Relaxed surfaces of FeTa2S6 (Cm)

Miller indices refer to the conventional cell with roughly a = 5.6 Å, b = 9.7 Å, c = 7.0 Å, beta = 105.1°. A slab's termination, or an adsorbate's site, needn't be the most stable one. Unless it was free, the lattice is the bulk crystal's, which may come from another functional.

A (001) slab (3 Fe, 18 S and 6 Ta atoms), relaxed in r2SCAN+rVV10 with the first 9 atoms held:
27
Lattice="5.5879 0 0 -2.7921 4.8403 0 0 0 30.139" pbc="T T F"
S 2.757 1.713 13.562
S 0.106 3.244 13.562
S 2.757 4.774 13.569
Ta 1.873 0.018 15.068
Ta -0.92 1.631 15.068
Fe 1.873 3.243 15.07
S 2.758 1.714 16.574
S 0.106 3.246 16.574
S 2.755 4.77 16.577
S 0.881 1.526 7.443
S 3.677 3.312 7.442
S 1.032 4.84 7.442
Ta 2.794 1.613 8.948
Ta 0.001 3.226 8.948
Fe 2.795 4.839 8.95
S 3.819 0.001 10.453
S 0.882 1.527 10.455
S -1.908 3.309 10.453
S 1.836 0.116 19.683
S -0.817 1.648 19.683
S 1.836 3.179 19.69
Ta 3.745 0.035 21.189
Fe 0.952 1.648 21.189
Ta -1.841 3.262 21.189
S 1.833 0.12 22.696
S -0.812 1.648 22.696
S 1.834 3.175 22.697

A (001) slab (4 Fe, 24 S and 8 Ta atoms), relaxed in r2SCAN+rVV10 with the first 12 atoms held:
36
Lattice="5.5879 0 0 -2.7921 4.8403 0 0 0 36.2508" pbc="T T F"
Ta 1.873 0.018 15.068
Ta -0.92 1.631 15.068
Fe 1.873 3.243 15.07
S 2.758 1.714 16.574
S 0.106 3.246 16.574
S 2.755 4.77 16.577
S 1.835 0.117 19.674
S -0.816 1.648 19.674
S 1.835 3.178 19.681
Ta 3.746 0.035 21.18
Fe 0.951 1.646 21.182
Ta -1.841 3.262 21.18
S 0.881 1.526 7.443
S 3.677 3.312 7.442
S 1.032 4.84 7.442
Ta 2.794 1.613 8.948
Ta 0.001 3.226 8.948
Fe 2.795 4.839 8.95
S 3.819 0.001 10.453
S 0.882 1.527 10.455
S -1.908 3.309 10.453
S 2.757 1.713 13.562
S 0.106 3.244 13.562
S 2.757 4.774 13.569
S 1.836 0.118 22.686
S -0.816 1.649 22.686
S 1.833 3.174 22.689
S 3.849 0.052 25.794
S 0.914 1.583 25.801
S -1.878 3.36 25.794
Fe 0.03 0.051 27.301
Ta 2.825 1.666 27.301
Ta 0.031 3.279 27.301
S 3.854 0.052 28.808
S 0.912 1.579 28.809
S -1.881 3.365 28.808
